Relaxed structures from a DFT study of a vacancy of W beside a vacancy of Se in free-standing monolayer 2H-WSe2

They can include metastable forms and reference structures, such as a clean host or a free molecule. Learned potentials proposed many of the starting structures, and made any amorphous part.

A slab (Se71W35, net moment 2 μB), relaxed in HSE06:
106
Lattice="19.7233 0 0 -9.8616 17.0809 0 0 0 19" pbc="T T F"
Se 6.525 1.908 7.845
Se 9.861 1.907 7.841
Se 13.196 1.907 7.845
Se 4.903 4.74 7.84
Se 8.206 4.739 7.843
Se 11.515 4.738 7.843
Se 14.819 4.74 7.84
Se -1.611 4.806 7.774
Se 1.609 4.805 7.775
Se -3.286 7.608 7.838
Se -0.001 7.643 7.833
Se 3.285 7.607 7.838
Se 6.567 7.582 7.838
Se 9.861 7.578 7.839
Se 13.154 7.582 7.838
Se -4.924 10.433 7.835
Se 4.922 10.433 7.836
Se 8.213 10.422 7.84
Se 11.509 10.422 7.84
Se -1.643 10.459 7.835
Se 1.642 10.459 7.835
Se -6.543 13.258 7.822
Se -3.28 13.289 7.839
Se -0.001 13.3 7.835
Se 3.278 13.289 7.839
Se 6.541 13.258 7.823
Se 9.861 13.271 7.849
Se -4.915 16.118 7.816
Se -1.646 16.146 7.841
Se 1.645 16.146 7.841
Se 4.912 16.118 7.816
Se 3.118 1.9 7.909
Se 16.604 1.9 7.909
Se -8.213 16.089 7.897
Se 8.211 16.089 7.896
W 6.559 0.002 9.5
W 9.861 0.013 9.5
W 13.162 0.002 9.5
Se -0.001 1.184 9.502
W 8.198 2.842 9.5
W 11.524 2.841 9.5
W 4.869 2.86 9.5
W 14.852 2.859 9.5
W -1.438 3.084 9.5
W 1.436 3.083 9.5
W -3.264 5.71 9.5
W -0.001 5.744 9.5
W 3.262 5.709 9.5
W 6.553 5.688 9.5
W 9.861 5.684 9.5
W 13.168 5.688 9.5
W -4.93 8.542 9.5
W 4.928 8.542 9.5
W 8.213 8.525 9.5
W 11.509 8.525 9.5
W -1.646 8.568 9.5
W 1.645 8.568 9.5
W -6.563 11.371 9.5
W -3.286 11.391 9.5
W -0.001 11.405 9.5
W 3.284 11.391 9.5
W 6.561 11.371 9.501
W 9.861 11.367 9.501
W -8.172 14.163 9.501
W -4.924 14.233 9.5
W -1.64 14.245 9.5
W 1.639 14.245 9.5
W 4.922 14.234 9.5
W 8.171 14.164 9.501
W -6.542 17.006 9.5
W 6.54 17.006 9.501
Se 3.119 1.9 11.092
Se 16.604 1.9 11.091
Se -8.212 16.089 11.105
Se 8.21 16.089 11.106
Se 6.525 1.908 11.155
Se 9.861 1.907 11.159
Se 13.196 1.908 11.156
Se 4.903 4.74 11.16
Se 8.206 4.738 11.157
Se 11.515 4.738 11.157
Se 14.819 4.74 11.16
Se -1.611 4.806 11.226
Se 1.609 4.805 11.226
Se -3.286 7.608 11.162
Se -0.001 7.643 11.167
Se 3.285 7.607 11.162
Se 6.567 7.582 11.163
Se 9.861 7.578 11.161
Se 13.154 7.582 11.163
Se -4.924 10.433 11.165
Se 4.922 10.433 11.165
Se 8.213 10.422 11.161
Se 11.509 10.422 11.161
Se -1.643 10.459 11.165
Se 1.642 10.459 11.165
Se -6.543 13.257 11.179
Se -3.28 13.289 11.161
Se -0.001 13.3 11.165
Se 3.278 13.289 11.162
Se 6.541 13.258 11.179
Se 9.861 13.271 11.153
Se -4.914 16.118 11.185
Se -1.646 16.146 11.16
Se 1.644 16.146 11.16
Se 4.912 16.118 11.185

A slab (Se71W35), relaxed in HSE06:
106
Lattice="19.7233 0 0 -9.8616 17.0809 0 0 0 19" pbc="T T F"
Se 6.542 1.911 7.84
Se 9.863 1.912 7.841
Se 13.186 1.911 7.848
Se 4.914 4.747 7.834
Se 8.212 4.749 7.841
Se 11.513 4.748 7.843
Se 14.812 4.741 7.842
Se -1.61 4.757 7.788
Se 1.608 4.764 7.78
Se -3.281 7.586 7.839
Se 0 7.612 7.836
Se 3.282 7.591 7.838
Se 6.573 7.595 7.838
Se 9.861 7.597 7.841
Se 13.15 7.592 7.837
Se -4.915 10.424 7.834
Se -1.638 10.44 7.834
Se 1.64 10.442 7.836
Se 4.917 10.427 7.841
Se 8.22 10.453 7.843
Se 11.5 10.452 7.838
Se -6.517 13.251 7.812
Se -3.263 13.279 7.832
Se 0.002 13.287 7.835
Se 3.268 13.282 7.842
Se 6.514 13.25 7.827
Se -8.106 16.089 7.822
Se -4.875 16.119 7.813
Se -1.631 16.141 7.835
Se 1.636 16.141 7.839
Se 4.892 16.122 7.833
Se 3.149 1.907 7.886
Se 16.576 1.895 7.913
Se 9.859 13.366 7.885
Se 8.142 16.092 7.879
W 6.586 0.003 9.496
W 9.862 0.013 9.5
W 13.137 0.003 9.504
Se -0.001 1.089 9.501
W 4.886 2.867 9.493
W 8.204 2.85 9.499
W 11.519 2.85 9.502
W 14.837 2.866 9.507
W -1.436 3.018 9.507
W 1.434 3.019 9.493
W -3.262 5.687 9.503
W 0 5.706 9.5
W 3.263 5.689 9.497
W 6.561 5.698 9.498
W 9.862 5.698 9.5
W 13.163 5.698 9.501
W -4.925 8.533 9.498
W -1.643 8.548 9.499
W 1.643 8.548 9.5
W 4.925 8.533 9.501
W 8.215 8.549 9.501
W 11.508 8.549 9.499
W -6.556 11.373 9.495
W -3.275 11.382 9.497
W 0 11.39 9.5
W 3.275 11.382 9.503
W 6.556 11.373 9.505
W 9.862 11.412 9.5
W -8.091 14.233 9.496
W -4.904 14.223 9.492
W -1.632 14.239 9.498
W 1.632 14.239 9.502
W 4.904 14.223 9.508
W 8.092 14.233 9.504
W -6.507 17.033 9.477
W 6.506 17.033 9.523
Se 3.146 1.896 11.087
Se 16.573 1.906 11.114
Se 9.865 13.366 11.116
Se -8.141 16.093 11.122
Se 6.537 1.911 11.153
Se 9.86 1.912 11.159
Se 13.181 1.911 11.161
Se 4.912 4.742 11.158
Se 8.21 4.748 11.157
Se 11.511 4.749 11.159
Se 14.81 4.747 11.165
Se -1.607 4.763 11.22
Se 1.611 4.758 11.212
Se -3.282 7.59 11.161
Se 0 7.612 11.164
Se 3.281 7.587 11.16
Se 6.573 7.592 11.163
Se 9.862 7.597 11.159
Se 13.15 7.595 11.162
Se -4.917 10.427 11.159
Se -1.64 10.442 11.164
Se 1.637 10.44 11.166
Se 4.915 10.424 11.165
Se 8.223 10.452 11.162
Se 11.504 10.453 11.157
Se -6.514 13.25 11.173
Se -3.268 13.282 11.159
Se -0.002 13.287 11.165
Se 3.263 13.279 11.168
Se 6.517 13.25 11.188
Se -4.892 16.121 11.167
Se -1.636 16.141 11.161
Se 1.631 16.141 11.165
Se 4.875 16.119 11.187
Se 8.106 16.088 11.179

A slab (Se71W35, charge +2), relaxed in HSE06:
106
Lattice="19.7233 0 0 -9.8616 17.0809 0 0 0 19" pbc="T T F"
Se 6.537 1.908 7.832
Se 9.867 1.906 7.834
Se 8.214 4.736 7.834
Se 11.517 4.734 7.843
Se 14.813 4.743 7.847
Se -1.624 4.795 7.783
Se 1.615 4.806 7.765
Se 4.913 4.751 7.823
Se -3.287 7.604 7.841
Se -0.003 7.632 7.837
Se 3.286 7.61 7.829
Se 6.571 7.58 7.827
Se 9.863 7.571 7.837
Se 13.155 7.575 7.836
Se -4.924 10.425 7.839
Se 4.925 10.43 7.836
Se 8.215 10.413 7.836
Se 11.508 10.409 7.837
Se -1.641 10.457 7.832
Se 1.641 10.46 7.83
Se -6.519 13.23 7.781
Se 6.521 13.241 7.794
Se -3.278 13.289 7.838
Se 0.002 13.303 7.832
Se 3.283 13.296 7.844
Se -4.923 16.111 7.795
Se -1.647 16.149 7.835
Se 4.95 16.121 7.822
Se 1.656 16.151 7.842
Se 3.15 1.917 7.864
Se 13.197 1.909 7.854
Se 16.575 1.91 7.913
Se 9.857 13.271 7.867
Se -8.249 16.058 7.938
Se 8.267 16.069 7.975
W 6.543 0.001 9.489
W 9.861 0.017 9.498
W 13.18 0.001 9.508
Se 0 1.223 9.505
W 8.203 2.84 9.494
W 11.52 2.839 9.504
W 4.88 2.869 9.482
W 14.843 2.869 9.517
W -1.486 3.074 9.515
W 1.487 3.074 9.485
W -3.268 5.708 9.509
W 0 5.719 9.5
W 3.268 5.708 9.49
W 6.561 5.688 9.492
W 9.862 5.679 9.499
W 13.163 5.688 9.507
W 4.934 8.533 9.495
W 8.211 8.519 9.498
W 11.512 8.519 9.501
W 14.79 8.533 9.504
W -1.648 8.567 9.502
W 1.648 8.567 9.497
W -3.284 11.389 9.499
W 0 11.406 9.499
W 3.284 11.389 9.499
W 6.573 11.375 9.501
W 9.862 11.351 9.501
W 13.15 11.375 9.499
W -8.1 14.119 9.491
W 8.099 14.118 9.511
W -4.949 14.23 9.492
W 4.949 14.23 9.507
W -1.639 14.251 9.496
W 1.638 14.251 9.501
W -6.538 17.045 9.469
W 6.537 17.044 9.531
Se -8.266 16.069 11.026
Se 3.149 1.91 11.087
Se 6.526 1.909 11.144
Se 16.573 1.916 11.135
Se 9.867 13.271 11.136
Se 8.246 16.057 11.063
Se 9.856 1.906 11.163
Se 13.185 1.907 11.166
Se 4.911 4.743 11.152
Se 8.206 4.734 11.156
Se 11.51 4.735 11.164
Se -1.615 4.806 11.235
Se 1.624 4.796 11.216
Se 14.81 4.751 11.176
Se -3.285 7.61 11.169
Se 0.003 7.632 11.162
Se 3.287 7.604 11.158
Se 6.568 7.575 11.163
Se 9.86 7.571 11.162
Se 13.153 7.579 11.172
Se -4.925 10.43 11.163
Se 4.923 10.425 11.161
Se 8.215 10.409 11.164
Se 11.508 10.412 11.164
Se -1.641 10.46 11.168
Se 1.641 10.457 11.166
Se -6.52 13.241 11.206
Se 6.517 13.23 11.219
Se -3.283 13.296 11.154
Se -0.002 13.303 11.165
Se 3.277 13.289 11.16
Se -4.95 16.122 11.176
Se 1.646 16.149 11.162
Se 4.921 16.111 11.204
Se -1.656 16.151 11.155

A slab (Se71W35, charge -1, net moment 1 μB), relaxed in r2SCAN+rVV10:
106
Lattice="19.7951 0 0 -9.8975 17.143 0 0 0 19" pbc="T T F"
Se 6.552 1.91 7.842
Se 9.897 1.912 7.841
Se 13.243 1.91 7.842
Se 4.92 4.749 7.839
Se 14.874 4.749 7.839
Se -1.613 4.797 7.775
Se 1.612 4.797 7.775
Se 8.237 4.756 7.842
Se 11.557 4.756 7.842
Se -3.296 7.621 7.836
Se 3.295 7.621 7.836
Se 6.593 7.612 7.836
Se 9.897 7.613 7.838
Se 13.201 7.611 7.837
Se 0 7.654 7.831
Se -4.938 10.466 7.832
Se -1.647 10.484 7.833
Se 1.646 10.484 7.833
Se 4.937 10.466 7.832
Se 8.247 10.476 7.839
Se 11.547 10.475 7.838
Se -6.564 13.307 7.83
Se -3.285 13.327 7.834
Se -0.001 13.336 7.833
Se 3.284 13.327 7.835
Se 6.562 13.307 7.831
Se -8.177 16.158 7.848
Se -4.905 16.174 7.816
Se -1.643 16.195 7.836
Se 1.642 16.195 7.836
Se 4.905 16.175 7.817
Se 3.125 1.896 7.909
Se 16.67 1.895 7.911
Se 9.897 13.366 7.855
Se 8.179 16.157 7.851
W 9.897 0.005 9.501
Se 0 1.118 9.497
W 4.887 2.861 9.5
W 8.228 2.851 9.501
W 11.567 2.851 9.501
W 14.907 2.861 9.501
W -1.419 3.064 9.5
W 1.419 3.063 9.5
W -3.271 5.716 9.5
W 0 5.749 9.5
W 3.27 5.716 9.5
W 6.578 5.708 9.5
W 9.897 5.709 9.501
W 13.217 5.708 9.501
W -4.943 8.567 9.5
W -1.65 8.585 9.5
W 1.649 8.585 9.5
W 4.942 8.567 9.501
W 8.244 8.566 9.501
W 11.55 8.566 9.5
W -6.58 11.408 9.5
W -3.292 11.424 9.501
W -0.001 11.434 9.501
W 3.291 11.423 9.501
W 6.579 11.408 9.501
W 9.897 11.435 9.5
W -8.191 14.265 9.5
W -4.924 14.28 9.5
W -1.642 14.286 9.501
W 1.641 14.286 9.501
W 4.923 14.279 9.501
W 8.189 14.264 9.5
W -6.549 17.053 9.499
W -3.292 17.14 9.501
W 3.291 17.14 9.501
W 6.549 17.052 9.502
Se 3.124 1.896 11.091
Se 16.671 1.896 11.092
Se 9.897 13.366 11.145
Se -8.182 16.159 11.147
Se 6.551 1.911 11.16
Se 9.897 1.912 11.161
Se 13.243 1.91 11.16
Se 4.92 4.749 11.162
Se 14.874 4.749 11.162
Se -1.612 4.797 11.225
Se 1.612 4.797 11.225
Se 8.237 4.756 11.16
Se 11.557 4.756 11.16
Se -3.296 7.621 11.165
Se 3.295 7.621 11.165
Se 6.593 7.611 11.165
Se 9.897 7.613 11.163
Se 13.201 7.612 11.165
Se 0 7.654 11.17
Se -4.938 10.466 11.169
Se -1.647 10.484 11.168
Se 1.646 10.483 11.168
Se 4.937 10.465 11.169
Se 8.247 10.476 11.162
Se 11.547 10.476 11.162
Se -6.564 13.307 11.17
Se -3.285 13.327 11.167
Se -0.001 13.336 11.169
Se 3.284 13.327 11.167
Se 6.563 13.307 11.171
Se -4.907 16.175 11.185
Se -1.643 16.195 11.166
Se 1.642 16.195 11.166
Se 4.904 16.174 11.185
Se 8.178 16.158 11.151

A slab (Se71W35, charge -1, net moment 1 μB), relaxed in r2SCAN+rVV10:
106
Lattice="19.7951 0 0 -9.8975 17.143 0 0 0 19" pbc="T T F"
Se -1.653 4.824 7.81
Se 1.653 4.825 7.811
Se 9.897 13.321 7.838
Se -8.131 16.104 7.762
Se 8.129 16.105 7.76
Se 3.219 1.895 7.897
Se 6.577 1.913 7.901
Se 9.897 1.913 7.919
Se 13.218 1.914 7.901
Se 16.574 1.896 7.896
Se 4.938 4.759 7.905
Se 8.242 4.758 7.919
Se 11.552 4.758 7.919
Se 14.856 4.759 7.905
Se -3.304 7.632 7.897
Se 3.304 7.632 7.897
Se 6.595 7.611 7.908
Se 9.897 7.607 7.911
Se 13.2 7.611 7.908
Se 0 7.662 7.882
Se -4.936 10.465 7.897
Se -1.647 10.491 7.895
Se 1.647 10.491 7.895
Se 4.935 10.465 7.897
Se 8.239 10.46 7.889
Se 11.556 10.46 7.889
Se -6.548 13.29 7.858
Se -3.28 13.329 7.893
Se 0 13.34 7.903
Se 3.279 13.329 7.893
Se 6.548 13.29 7.858
Se -4.905 16.177 7.864
Se -1.641 16.196 7.905
Se 1.64 16.196 7.905
Se 4.904 16.177 7.862
Se -0.001 1.481 8.421
W -1.516 3.026 9.458
W 1.514 3.027 9.458
W -0.001 5.727 9.521
W 9.897 11.429 9.533
W -8.214 14.268 9.471
W -4.934 14.282 9.541
W 4.934 14.283 9.54
W 8.213 14.268 9.47
W -6.595 17.073 9.5
W 6.594 17.073 9.498
W 6.601 0.003 9.56
W 9.897 0.004 9.575
W 13.194 0.003 9.56
W 4.904 2.854 9.551
W 8.23 2.852 9.578
W 11.564 2.852 9.578
W 14.891 2.854 9.551
W -3.273 5.723 9.56
W 3.272 5.723 9.561
W 6.583 5.712 9.576
W 9.897 5.709 9.58
W 13.211 5.712 9.576
W -4.945 8.57 9.57
W -1.655 8.588 9.557
W 1.654 8.589 9.557
W 4.944 8.57 9.57
W 8.244 8.567 9.568
W 11.55 8.567 9.569
W -6.585 11.414 9.554
W -3.294 11.43 9.565
W 0 11.435 9.566
W 3.293 11.43 9.565
W 6.584 11.414 9.553
W -1.647 14.289 9.569
W 1.646 14.289 9.569
Se 3.107 1.905 11.122
Se 16.687 1.905 11.122
Se 9.897 13.38 11.141
Se -8.319 16.245 11.054
Se 8.318 16.246 11.053
Se 6.548 1.905 11.228
Se 9.897 1.908 11.239
Se 13.246 1.905 11.228
Se 4.913 4.747 11.222
Se 14.882 4.747 11.223
Se -1.592 4.774 11.237
Se 1.591 4.775 11.237
Se 8.236 4.758 11.24
Se 11.558 4.758 11.24
Se -3.29 7.621 11.229
Se -0.001 7.626 11.204
Se 3.289 7.621 11.229
Se 6.593 7.618 11.238
Se 9.897 7.621 11.236
Se 13.201 7.619 11.238
Se -4.946 10.478 11.231
Se -1.649 10.482 11.231
Se 1.648 10.482 11.231
Se 4.946 10.479 11.231
Se 8.254 10.489 11.216
Se 11.54 10.489 11.216
Se -6.607 13.343 11.193
Se -3.304 13.338 11.226
Se 0 13.338 11.235
Se 3.304 13.338 11.226
Se 6.607 13.343 11.193
Se -4.957 16.192 11.207
Se -1.655 16.196 11.234
Se 1.655 16.196 11.234
Se 4.957 16.192 11.206

A slab (Se71W35, charge -1, net moment 3 μB), relaxed in r2SCAN+rVV10:
106
Lattice="19.7951 0 0 -9.8975 17.143 0 0 0 19" pbc="T T F"
Se 3.26 1.905 7.83
Se 16.534 1.904 7.832
Se -1.664 4.816 7.785
Se 1.663 4.816 7.785
Se -0.001 7.657 7.849
Se -6.565 13.296 7.832
Se 6.563 13.296 7.833
Se 9.897 13.308 7.845
Se -8.237 16.123 7.82
Se 8.235 16.123 7.822
Se -4.931 16.175 7.831
Se 4.93 16.175 7.833
Se 6.582 1.914 7.871
Se 9.897 1.912 7.887
Se 13.212 1.914 7.872
Se 4.942 4.764 7.874
Se 8.244 4.759 7.892
Se 11.55 4.758 7.892
Se 14.852 4.764 7.875
Se -3.305 7.635 7.865
Se 3.304 7.635 7.864
Se 6.596 7.611 7.884
Se 9.897 7.606 7.891
Se 13.198 7.611 7.884
Se -4.943 10.467 7.873
Se -1.65 10.492 7.864
Se 1.648 10.492 7.864
Se 4.941 10.467 7.873
Se 8.242 10.456 7.874
Se 11.551 10.456 7.874
Se -3.289 13.332 7.865
Se 0 13.344 7.869
Se 3.288 13.332 7.865
Se -1.647 16.199 7.871
Se 1.646 16.199 7.871
Se -0.001 1.637 8.235
W -1.581 2.981 9.423
W 1.582 2.98 9.421
W 6.585 0 9.525
W 9.897 0.004 9.542
W 13.208 0 9.526
W 4.905 2.854 9.518
W 8.233 2.852 9.549
W 11.561 2.852 9.549
W 14.889 2.854 9.52
W -3.277 5.728 9.527
W 0 5.726 9.486
W 3.276 5.729 9.526
W 6.585 5.71 9.548
W 13.209 5.71 9.549
W -4.944 8.57 9.543
W -1.653 8.588 9.524
W 1.651 8.588 9.524
W 4.943 8.57 9.542
W 8.243 8.563 9.549
W 11.551 8.562 9.549
W -6.59 11.42 9.532
W -3.296 11.432 9.534
W -0.001 11.439 9.532
W 3.295 11.432 9.534
W 6.589 11.42 9.533
W 9.897 11.416 9.527
W -8.21 14.24 9.485
W 8.209 14.24 9.486
W -4.95 14.283 9.515
W -1.649 14.293 9.534
W 1.648 14.293 9.534
W 4.949 14.283 9.517
W -6.602 17.122 9.461
W 6.601 17.12 9.463
W 9.897 5.706 9.557
Se -8.345 16.238 11.021
Se 8.343 16.236 11.024
Se 3.14 1.901 11.115
Se 16.655 1.901 11.117
Se 6.55 1.902 11.193
Se 9.897 1.904 11.21
Se 13.244 1.902 11.195
Se 4.912 4.748 11.191
Se 14.882 4.748 11.193
Se -1.598 4.764 11.185
Se 1.597 4.763 11.184
Se 8.235 4.753 11.215
Se 11.559 4.754 11.215
Se -3.285 7.621 11.199
Se 0 7.619 11.17
Se 3.284 7.62 11.199
Se 6.588 7.614 11.213
Se 9.897 7.614 11.215
Se 13.206 7.614 11.214
Se -4.944 10.478 11.203
Se -1.647 10.483 11.198
Se 1.646 10.483 11.198
Se 4.942 10.478 11.203
Se 8.246 10.478 11.201
Se 11.548 10.478 11.201
Se -6.593 13.337 11.192
Se -3.305 13.343 11.192
Se -0.001 13.342 11.199
Se 3.303 13.342 11.193
Se 6.592 13.336 11.193
Se 9.897 13.354 11.154
Se -4.987 16.197 11.17
Se -1.664 16.198 11.198
Se 1.662 16.198 11.199
Se 4.985 16.197 11.172

A slab (Se71W35, charge -1, net moment 1 μB), relaxed in HSE06:
106
Lattice="19.7233 0 0 -9.8616 17.0809 0 0 0 19" pbc="T T F"
Se 6.53 1.906 7.845
Se 9.862 1.907 7.844
Se 13.193 1.906 7.846
Se 4.903 4.735 7.842
Se 8.208 4.742 7.845
Se 11.515 4.742 7.845
Se 14.82 4.734 7.842
Se -1.604 4.786 7.778
Se 1.605 4.787 7.777
Se -3.283 7.595 7.84
Se 0 7.632 7.833
Se 3.283 7.596 7.84
Se 6.569 7.586 7.841
Se 9.861 7.588 7.842
Se 13.154 7.586 7.84
Se -4.919 10.429 7.836
Se -1.641 10.448 7.836
Se 1.641 10.448 7.837
Se 4.919 10.43 7.837
Se 8.217 10.439 7.843
Se 11.506 10.439 7.842
Se -6.538 13.261 7.833
Se -3.271 13.28 7.837
Se 0 13.289 7.836
Se 3.272 13.28 7.838
Se 6.537 13.261 7.835
Se -4.883 16.116 7.819
Se -1.635 16.138 7.839
Se 1.636 16.138 7.839
Se 4.884 16.116 7.82
Se 3.116 1.891 7.915
Se 16.609 1.89 7.916
Se 9.861 13.318 7.86
Se -8.145 16.102 7.854
Se 8.145 16.1 7.856
W 6.584 -0.001 9.5
W 9.862 0.008 9.501
W 13.14 -0.001 9.501
Se 0.003 1.119 9.495
W 8.199 2.844 9.501
W 11.524 2.844 9.501
W 4.873 2.855 9.5
W 14.851 2.855 9.501
W -1.41 3.058 9.5
W 1.412 3.059 9.499
W -3.259 5.697 9.501
W 0 5.737 9.5
W 3.259 5.698 9.501
W 6.554 5.69 9.501
W 9.862 5.691 9.501
W 13.169 5.69 9.501
W -4.925 8.538 9.5
W 4.925 8.539 9.501
W 8.215 8.536 9.501
W 11.508 8.536 9.501
W -1.643 8.557 9.5
W 1.643 8.557 9.501
W -6.555 11.369 9.5
W -3.28 11.384 9.5
W 0 11.395 9.5
W 3.279 11.384 9.501
W 6.554 11.369 9.502
W 9.862 11.394 9.501
W -8.16 14.211 9.501
W -4.903 14.229 9.5
W -1.635 14.236 9.5
W 1.635 14.236 9.501
W 4.903 14.229 9.501
W 8.16 14.21 9.501
W -6.521 16.991 9.499
W 6.521 16.991 9.501
Se 3.115 1.891 11.084
Se 16.609 1.891 11.085
Se 9.862 13.318 11.143
Se -8.147 16.103 11.143
Se 8.143 16.102 11.148
Se 6.53 1.906 11.156
Se 9.862 1.907 11.158
Se 13.193 1.906 11.156
Se 4.903 4.735 11.159
Se 8.208 4.742 11.156
Se 11.516 4.742 11.156
Se 14.82 4.735 11.159
Se -1.604 4.785 11.223
Se 1.604 4.785 11.222
Se -3.283 7.596 11.161
Se 0 7.632 11.168
Se 3.283 7.596 11.162
Se 6.569 7.586 11.161
Se 9.862 7.587 11.16
Se 13.154 7.586 11.161
Se -4.919 10.43 11.165
Se -1.641 10.448 11.165
Se 1.641 10.448 11.165
Se 4.919 10.43 11.166
Se 8.217 10.439 11.159
Se 11.507 10.439 11.159
Se -6.538 13.261 11.167
Se -3.271 13.28 11.163
Se 0 13.289 11.165
Se 3.271 13.28 11.164
Se 6.538 13.262 11.168
Se -4.885 16.116 11.181
Se -1.636 16.138 11.162
Se 1.636 16.138 11.162
Se 4.884 16.116 11.182

A slab (Se71W35, charge -1, net moment 3 μB), relaxed in HSE06:
106
Lattice="19.7233 0 0 -9.8616 17.0809 0 0 0 19" pbc="T T F"
Se 3.251 1.897 7.835
Se 16.473 1.896 7.835
Se -1.66 4.8 7.786
Se 1.661 4.8 7.787
Se 0 7.633 7.847
Se -6.543 13.247 7.838
Se 6.542 13.246 7.838
Se -8.218 16.065 7.833
Se -4.918 16.116 7.837
Se 4.916 16.115 7.836
Se 8.214 16.063 7.828
Se 6.559 1.906 7.876
Se 9.861 1.904 7.89
Se 13.164 1.906 7.875
Se 4.926 4.746 7.877
Se 8.215 4.74 7.896
Se 11.508 4.74 7.896
Se 14.797 4.746 7.877
Se -3.293 7.606 7.867
Se 3.294 7.606 7.868
Se 6.573 7.582 7.889
Se 9.862 7.577 7.896
Se 13.15 7.582 7.888
Se -4.925 10.428 7.876
Se 4.925 10.428 7.877
Se 8.213 10.416 7.88
Se 11.511 10.416 7.88
Se -1.644 10.455 7.866
Se 1.644 10.455 7.866
Se -3.278 13.284 7.869
Se 0 13.295 7.871
Se 3.278 13.283 7.868
Se 9.862 13.253 7.85
Se -1.642 16.139 7.874
Se 1.641 16.139 7.874
Se 0 1.643 8.205
W -1.57 2.967 9.416
W 1.571 2.966 9.417
W 9.861 0.003 9.542
W 4.889 2.845 9.519
W 8.204 2.84 9.549
W 11.519 2.84 9.549
W 14.835 2.845 9.518
W -3.267 5.706 9.525
W 0 5.71 9.48
W 3.267 5.706 9.526
W 6.562 5.688 9.55
W 13.161 5.688 9.549
W -4.926 8.538 9.543
W 4.926 8.538 9.543
W -1.645 8.557 9.522
W 1.645 8.557 9.522
W -6.565 11.377 9.534
W -3.284 11.39 9.534
W 0 11.397 9.531
W 3.284 11.39 9.534
W 6.565 11.377 9.534
W 9.862 11.371 9.53
W -8.184 14.184 9.489
W -4.933 14.23 9.517
W -1.643 14.24 9.533
W 1.642 14.24 9.533
W 4.932 14.23 9.516
W 8.183 14.184 9.488
W -6.581 17.06 9.466
W -3.301 17.078 9.525
W 3.3 17.078 9.525
W 6.581 17.058 9.464
W 9.862 5.683 9.558
W 8.214 8.529 9.551
W 11.51 8.529 9.551
Se -8.319 16.178 11.024
Se 8.318 16.178 11.022
Se 3.131 1.895 11.114
Se 16.592 1.894 11.112
Se 6.527 1.893 11.19
Se 9.862 1.895 11.206
Se 13.197 1.893 11.19
Se -1.588 4.745 11.175
Se 1.588 4.745 11.175
Se 4.895 4.731 11.19
Se 8.206 4.735 11.212
Se 11.518 4.735 11.212
Se 14.829 4.73 11.189
Se -3.271 7.591 11.194
Se 0 7.591 11.164
Se 3.271 7.592 11.194
Se 6.564 7.585 11.211
Se 9.862 7.584 11.214
Se 13.16 7.584 11.21
Se -4.924 10.439 11.2
Se -1.641 10.444 11.193
Se 1.64 10.444 11.193
Se 4.924 10.439 11.2
Se 8.216 10.438 11.2
Se 11.507 10.438 11.2
Se -6.569 13.287 11.191
Se -3.293 13.294 11.189
Se 0 13.293 11.195
Se 3.292 13.294 11.189
Se 6.569 13.288 11.19
Se 9.861 13.3 11.154
Se -4.97 16.137 11.168
Se -1.657 16.138 11.194
Se 1.657 16.138 11.194
Se 4.969 16.137 11.168

A slab (Se71W35, charge -2), relaxed in r2SCAN+rVV10:
106
Lattice="19.7951 0 0 -9.8975 17.143 0 0 0 19" pbc="T T F"
Se 6.544 1.906 7.843
Se 9.898 1.908 7.841
Se 13.252 1.906 7.843
Se 4.914 4.743 7.84
Se 14.883 4.743 7.84
Se -1.607 4.816 7.77
Se 1.609 4.816 7.77
Se 8.235 4.751 7.843
Se 11.562 4.751 7.843
Se -3.295 7.627 7.836
Se 3.297 7.627 7.836
Se 6.591 7.607 7.838
Se 9.898 7.606 7.837
Se 13.206 7.607 7.838
Se 0.001 7.67 7.827
Se -4.94 10.47 7.829
Se -1.648 10.49 7.833
Se 1.649 10.49 7.833
Se 4.941 10.47 7.829
Se 8.245 10.467 7.841
Se 11.551 10.467 7.841
Se -6.586 13.319 7.844
Se -3.29 13.328 7.834
Se 0.001 13.338 7.831
Se 3.291 13.327 7.834
Se 6.586 13.318 7.844
Se 9.898 13.328 7.826
Se -4.909 16.171 7.81
Se -1.645 16.193 7.837
Se 1.646 16.192 7.837
Se 4.91 16.171 7.81
Se 3.1 1.889 7.921
Se 16.698 1.889 7.921
Se -8.207 16.169 7.864
Se 8.206 16.167 7.863
W 9.898 0.001 9.5
Se 0.002 1.133 9.499
W 8.225 2.846 9.5
W 11.572 2.846 9.5
W 4.877 2.855 9.5
W 14.92 2.854 9.5
W -1.398 3.091 9.5
W 1.4 3.092 9.5
W -3.267 5.723 9.5
W 3.268 5.723 9.5
W 6.573 5.703 9.5
W 9.898 5.704 9.5
W 13.224 5.703 9.5
W 0.001 5.774 9.5
W -4.942 8.573 9.5
W -1.649 8.593 9.5
W 1.65 8.593 9.5
W 4.943 8.573 9.5
W 8.245 8.557 9.5
W 11.551 8.557 9.5
W -6.576 11.408 9.5
W -3.295 11.425 9.5
W 0 11.438 9.5
W 3.296 11.425 9.5
W 6.577 11.408 9.5
W 9.898 11.427 9.5
W 8.258 14.25 9.5
W -4.922 14.286 9.5
W -1.643 14.283 9.5
W 1.644 14.283 9.5
W 4.923 14.286 9.5
W 11.537 14.251 9.5
W -6.559 17.022 9.5
W 6.56 17.022 9.5
W -3.297 17.135 9.5
W 3.298 17.135 9.5
Se 3.1 1.889 11.079
Se 16.698 1.889 11.079
Se -8.208 16.169 11.135
Se 8.207 16.167 11.136
Se 6.544 1.907 11.157
Se 9.898 1.908 11.159
Se 13.252 1.906 11.157
Se 4.914 4.743 11.16
Se 14.883 4.743 11.16
Se -1.607 4.816 11.229
Se 1.608 4.816 11.23
Se 8.235 4.751 11.157
Se 11.562 4.751 11.157
Se -3.296 7.627 11.164
Se 3.297 7.627 11.164
Se 6.591 7.607 11.162
Se 9.898 7.606 11.163
Se 13.206 7.607 11.162
Se 0 7.67 11.173
Se -4.94 10.47 11.171
Se -1.648 10.49 11.167
Se 1.649 10.49 11.167
Se 4.941 10.47 11.171
Se 8.245 10.467 11.159
Se 11.551 10.467 11.159
Se -6.586 13.319 11.156
Se -3.29 13.328 11.166
Se 0.001 13.338 11.169
Se 3.291 13.327 11.166
Se 6.586 13.318 11.156
Se 9.898 13.328 11.174
Se -4.909 16.171 11.191
Se -1.645 16.193 11.163
Se 1.646 16.192 11.163
Se 4.91 16.171 11.19
